Relaxed point defects in ZrCuSiAs (P4/nmm)

Each is one defect in a periodic cell, named by the atoms that it adds and removes. Nearby atoms may have rearranged, and its site needn't be the most stable one. Unless it was free, the lattice is the bulk crystal's, which may come from another functional.

One interstitial He atom (As4Cu4HeSi4Zr4), relaxed in r2SCAN with the lattice free:
17
Lattice="3.6454 -3.6454 0.0005 -7.2907 3.6454 10.1721 14.5814 -14.5815 -20.3441" pbc="T T T"
Zr 10.089 -11.854 -13.044
As 11.911 -13.676 -11.866
Cu 8.769 -11.979 -10.313
Cu 7.758 -8.082 -10.315
He 8.268 -10.03 -9.035
As 6.445 -8.208 -8.24
Zr 8.268 -10.031 -7.092
Si 6.422 -10.038 -5.016
Si 4.629 -8.231 -5.016
Zr 2.799 -4.563 -2.873
As 4.621 -6.386 -1.895
Cu 2.922 -5.879 -0.143
Cu 2.672 -3.246 -0.142
As -0.845 -0.917 1.933
Zr 0.977 -2.74 2.913
Si -0.824 -2.733 5.156
Si -2.676 -0.895 5.156
